Relaxed structures: P63/mmc C(0001) on Pnma SnSe(100)

19 cells of C(0001) on 5 of SnSe(100), with [4-510] along [011]; the film is strained by +0.4% and −5.0% in the plane and −0.7% along its normal. The learned potential PET-MAD placed the film on the substrate, for up to three pairs of terminations. DFT then relaxed up to 6 Å on each side of the interface, with the rest of the substrate held and the rest of the film rigid, and the same atoms of each slab alone.

The interface (C152Se40Sn40), relaxed in r2SCAN+rVV10:
232
Lattice="4.1122 4.6081 0 -12.3366 9.2161 0 0 0 48" pbc="T T F"
Sn -5.156 4.126 6.889
Sn -1.044 4.126 6.889
Sn 3.068 4.126 6.889
Sn -9.268 8.734 6.889
Sn -5.156 8.734 6.889
Se 1.012 2.27 7.194
Se -7.212 6.878 7.194
Se -3.1 6.878 7.194
Se 1.012 6.878 7.194
Se -7.212 11.486 7.194
Se -5.158 4.575 9.591
Se -1.045 4.575 9.591
Se 3.067 4.575 9.591
Se -9.27 9.184 9.591
Se -5.158 9.184 9.591
Sn 1.01 1.81 9.893
Sn -7.215 6.418 9.893
Sn -3.103 6.418 9.893
Sn 1.01 6.418 9.893
Sn -7.215 11.026 9.893
Sn -1.028 2.869 12.653
Sn -9.252 7.477 12.653
Sn -5.14 7.477 12.653
Sn -1.028 7.477 12.653
Sn -9.252 12.085 12.653
Se -3.084 4.697 12.988
Se 1.028 4.697 12.988
Se -11.309 9.305 12.988
Se -7.196 9.305 12.988
Se -3.084 9.305 12.988
Se -1.028 2.393 15.378
Se -9.252 7.001 15.378
Se -5.14 7.001 15.378
Se -1.028 7.001 15.378
Se -9.252 11.609 15.378
Sn -3.084 5.173 15.713
Sn 1.028 5.173 15.713
Sn -11.309 9.781 15.713
Sn -7.196 9.781 15.713
Sn -3.084 9.781 15.713
Sn -5.14 4.043 18.396
Sn -1.028 4.043 18.396
Sn 3.084 4.043 18.396
Sn -9.252 8.651 18.396
Sn -5.14 8.651 18.396
Se 1.028 2.216 18.731
Se -7.196 6.824 18.731
Se -3.084 6.824 18.731
Se 1.028 6.824 18.731
Se -7.196 11.432 18.731
Se -5.14 4.519 21.121
Se -1.028 4.519 21.121
Se 3.084 4.519 21.121
Se -9.252 9.128 21.121
Se -5.14 9.128 21.121
Sn 1.028 1.739 21.456
Sn -7.196 6.347 21.456
Sn -3.084 6.347 21.456
Sn 1.028 6.347 21.456
Sn -7.196 10.956 21.456
Sn -1.033 2.795 24.212
Sn -9.26 7.399 24.206
Sn -5.14 7.41 24.221
Sn -1.026 7.41 24.22
Sn -9.257 12.004 24.218
Se 1.022 4.644 24.471
Se -3.085 4.652 24.48
Se -11.317 9.25 24.482
Se -7.206 9.251 24.485
Se -3.084 9.257 24.475
Se -1.039 2.336 26.923
Se -5.136 6.947 26.932
Se -9.249 6.952 26.913
Se -1.03 6.952 26.93
Se -9.26 11.546 26.934
Sn -3.078 5.074 27.166
Sn 1.018 5.075 27.153
Sn -11.327 9.682 27.165
Sn -7.197 9.692 27.165
Sn -3.078 9.688 27.157
C -0.704 0.773 30.652
C 0.394 1.587 30.652
C -2.221 2.714 30.664
C 0.161 2.957 30.665
C 2.54 3.198 30.66
C -3.504 3.286 30.685
C -1.122 3.528 30.663
C 1.258 3.772 30.677
C -3.734 4.655 30.697
C -1.352 4.898 30.675
C 1.026 5.142 30.68
C -5.017 5.224 30.699
C -2.636 5.47 30.687
C -0.257 5.713 30.682
C 2.124 5.953 30.665
C -7.632 6.351 30.695
C -5.25 6.592 30.689
C -2.87 6.838 30.689
C -8.915 6.921 30.682
C -0.489 7.082 30.69
C -6.534 7.163 30.692
C -4.155 7.408 30.69
C -1.773 7.652 30.696
C -9.146 8.29 30.683
C -6.767 8.532 30.685
C -4.385 8.777 30.696
C -10.429 8.862 30.667
C -2.003 9.021 30.703
C -8.05 9.105 30.686
C -5.668 9.347 30.683
C -3.287 9.59 30.701
C -10.659 10.232 30.659
C -8.281 10.473 30.67
C -5.9 10.717 30.67
C -9.563 11.046 30.667
C -7.183 11.288 30.655
C -7.415 12.656 30.654
C -8.7 13.228 30.652
C 0.395 1.614 34.012
C -0.889 2.185 34.015
C 1.493 2.427 34.013
C -3.5 3.313 34.026
C -1.119 3.555 34.019
C 1.26 3.796 34.015
C -4.785 3.882 34.028
C -2.404 4.127 34.024
C -0.023 4.368 34.019
C 2.358 4.609 34.013
C -5.013 5.253 34.028
C -2.632 5.497 34.026
C -0.253 5.737 34.024
C -6.297 5.824 34.027
C 2.128 5.979 34.016
C -3.917 6.065 34.027
C -1.537 6.309 34.027
C 0.845 6.552 34.021
C -8.906 6.95 34.018
C -6.525 7.194 34.023
C -4.148 7.435 34.028
C -1.77 7.678 34.028
C -7.809 7.763 34.019
C -5.431 8.009 34.024
C -3.054 8.249 34.028
C -10.425 8.89 34.01
C -8.046 9.131 34.014
C -5.664 9.379 34.019
C -11.71 9.46 34.009
C -3.282 9.619 34.026
C -9.329 9.704 34.012
C -6.949 9.946 34.015
C -4.567 10.187 34.02
C -9.558 11.074 34.011
C -7.174 11.317 34.012
C -8.46 11.886 34.01
C -6.078 12.129 34.013
C -8.695 13.256 34.011
C -0.667 0.823 37.348
C 0.428 1.636 37.348
C -2.183 2.763 37.348
C 0.198 3.006 37.348
C 2.579 3.248 37.348
C -3.468 3.333 37.348
C -1.087 3.576 37.348
C 1.294 3.818 37.348
C -3.698 4.704 37.348
C -1.317 4.946 37.348
C 1.064 5.189 37.348
C -4.983 5.274 37.348
C -2.602 5.516 37.348
C -0.221 5.759 37.348
C 2.159 6.001 37.348
C -7.593 6.401 37.348
C -5.213 6.644 37.348
C -2.832 6.886 37.348
C -8.879 6.971 37.348
C -0.451 7.129 37.348
C -6.498 7.214 37.348
C -4.117 7.456 37.348
C -1.736 7.699 37.348
C -9.108 8.341 37.348
C -6.728 8.584 37.348
C -4.347 8.827 37.348
C -10.394 8.912 37.348
C -1.966 9.069 37.348
C -8.013 9.154 37.348
C -5.632 9.397 37.348
C -3.251 9.639 37.348
C -10.623 10.282 37.348
C -8.243 10.524 37.348
C -5.862 10.767 37.348
C -9.528 11.094 37.348
C -7.147 11.337 37.348
C -7.377 12.707 37.348
C -8.662 13.277 37.348
C -1.856 1.44 40.963
C 0.525 1.683 40.963
C -0.76 2.253 40.963
C 1.62 2.495 40.963
C -3.371 3.381 40.963
C -0.99 3.623 40.963
C 1.39 3.866 40.963
C -4.656 3.951 40.963
C -2.275 4.193 40.963
C 0.105 4.436 40.963
C 2.486 4.678 40.963
C -4.886 5.321 40.963
C -2.505 5.563 40.963
C -0.125 5.806 40.963
C -6.171 5.891 40.963
C -3.79 6.133 40.963
C -1.41 6.376 40.963
C 0.971 6.618 40.963
C -8.782 7.018 40.963
C -6.401 7.261 40.963
C -4.021 7.504 40.963
C -10.067 7.589 40.963
C -1.64 7.746 40.963
C -7.686 7.831 40.963
C -5.306 8.074 40.963
C -2.925 8.316 40.963
C -10.297 8.959 40.963
C -7.916 9.201 40.963
C -5.535 9.444 40.963
C -11.582 9.529 40.963
C -3.155 9.686 40.963
C -9.201 9.771 40.963
C -6.821 10.014 40.963
C -4.44 10.256 40.963
C -9.431 11.142 40.963
C -7.05 11.384 40.963
C -8.335 11.954 40.963
C -8.566 13.324 40.963

The strained slab of P63/mmc C(0001) alone (C152), relaxed in r2SCAN+rVV10:
152
Lattice="4.1122 4.6081 0 -12.3366 9.2161 0 0 0 24" pbc="T T F"
C -0.7 0.798 7.055
C 0.401 1.609 7.055
C -2.215 2.739 7.055
C 0.168 2.979 7.056
C 2.547 3.226 7.056
C -3.499 3.311 7.055
C -1.115 3.551 7.056
C 1.263 3.796 7.056
C -3.731 4.68 7.055
C -1.349 4.92 7.055
C 1.029 5.165 7.055
C -5.014 5.252 7.055
C -2.632 5.492 7.055
C -0.254 5.739 7.056
C 2.128 5.977 7.056
C -7.626 6.378 7.055
C -5.243 6.621 7.055
C -2.866 6.861 7.055
C -8.909 6.951 7.055
C -0.486 7.109 7.055
C -6.528 7.188 7.055
C -4.148 7.435 7.055
C -1.771 7.676 7.056
C -9.136 8.321 7.055
C -6.753 8.557 7.055
C -4.378 8.805 7.055
C -10.421 8.889 7.056
C -1.998 9.046 7.055
C -8.036 9.13 7.056
C -5.661 9.375 7.055
C -3.281 9.617 7.055
C -10.65 10.259 7.055
C -8.272 10.498 7.055
C -5.892 10.744 7.055
C -9.553 11.073 7.055
C -7.176 11.313 7.055
C -7.406 12.683 7.055
C -8.69 13.253 7.056
C 0.367 1.571 10.405
C -0.919 2.138 10.404
C 1.464 2.384 10.404
C -3.533 3.268 10.405
C -1.149 3.508 10.405
C -4.816 3.841 10.404
C 1.231 3.753 10.405
C -2.433 4.079 10.404
C -0.054 4.323 10.404
C 2.33 4.564 10.404
C -5.045 5.21 10.405
C -2.667 5.448 10.405
C -0.284 5.693 10.405
C -6.331 5.776 10.404
C 2.096 5.933 10.405
C -3.948 6.023 10.404
C -1.569 6.26 10.404
C 0.813 6.507 10.404
C -8.941 6.909 10.405
C -6.556 7.147 10.405
C -4.178 7.393 10.405
C -1.796 7.63 10.405
C -7.84 7.716 10.404
C -5.462 7.963 10.404
C -3.079 8.202 10.404
C -10.454 8.849 10.405
C -8.072 9.085 10.405
C -5.692 9.333 10.405
C -11.738 9.418 10.404
C -3.315 9.571 10.405
C -9.354 9.659 10.404
C -6.977 9.902 10.404
C -4.596 10.148 10.404
C -9.589 11.028 10.405
C -7.207 11.271 10.405
C -8.491 11.841 10.404
C -6.112 12.087 10.404
C -8.722 13.21 10.405
C -0.714 0.784 13.73
C 0.382 1.596 13.73
C -2.229 2.724 13.73
C 0.152 2.966 13.73
C 2.533 3.209 13.73
C -3.514 3.294 13.73
C -1.133 3.536 13.73
C 1.247 3.779 13.73
C -3.744 4.664 13.73
C -1.363 4.907 13.73
C 1.018 5.149 13.73
C -5.029 5.234 13.73
C -2.648 5.477 13.73
C -0.268 5.719 13.73
C 2.113 5.962 13.73
C -7.64 6.362 13.73
C -5.259 6.604 13.73
C -2.878 6.847 13.73
C -8.925 6.932 13.73
C -0.497 7.089 13.73
C -6.544 7.174 13.73
C -4.163 7.417 13.73
C -1.783 7.659 13.73
C -9.155 8.302 13.73
C -6.774 8.544 13.73
C -4.393 8.787 13.73
C -10.44 8.872 13.73
C -2.012 9.03 13.73
C -8.059 9.114 13.73
C -5.678 9.357 13.73
C -3.298 9.6 13.73
C -10.67 10.242 13.73
C -8.289 10.485 13.73
C -5.908 10.727 13.73
C -9.574 11.055 13.73
C -7.194 11.297 13.73
C -7.423 12.668 13.73
C -8.709 13.238 13.73
C 0.478 1.643 17.345
C -0.807 2.213 17.345
C 1.574 2.456 17.345
C -3.417 3.341 17.345
C -1.037 3.584 17.345
C 1.344 3.826 17.345
C -4.702 3.911 17.345
C -2.322 4.154 17.345
C 0.059 4.396 17.345
C 2.44 4.639 17.345
C -4.933 5.281 17.345
C -2.552 5.524 17.345
C -0.171 5.766 17.345
C -6.217 5.851 17.345
C 2.21 6.009 17.345
C -3.837 6.094 17.345
C -1.456 6.336 17.345
C 0.925 6.579 17.345
C -8.828 6.979 17.345
C -6.447 7.222 17.345
C -4.067 7.464 17.345
C -1.686 7.707 17.345
C -7.733 7.792 17.345
C -5.352 8.034 17.345
C -2.971 8.277 17.345
C -10.343 8.919 17.345
C -7.963 9.162 17.345
C -5.582 9.404 17.345
C -11.628 9.489 17.345
C -3.201 9.647 17.345
C -9.248 9.732 17.345
C -6.867 9.974 17.345
C -4.486 10.217 17.345
C -9.478 11.102 17.345
C -7.097 11.345 17.345
C -8.382 11.915 17.345
C -6.001 12.157 17.345
C -8.612 13.285 17.345
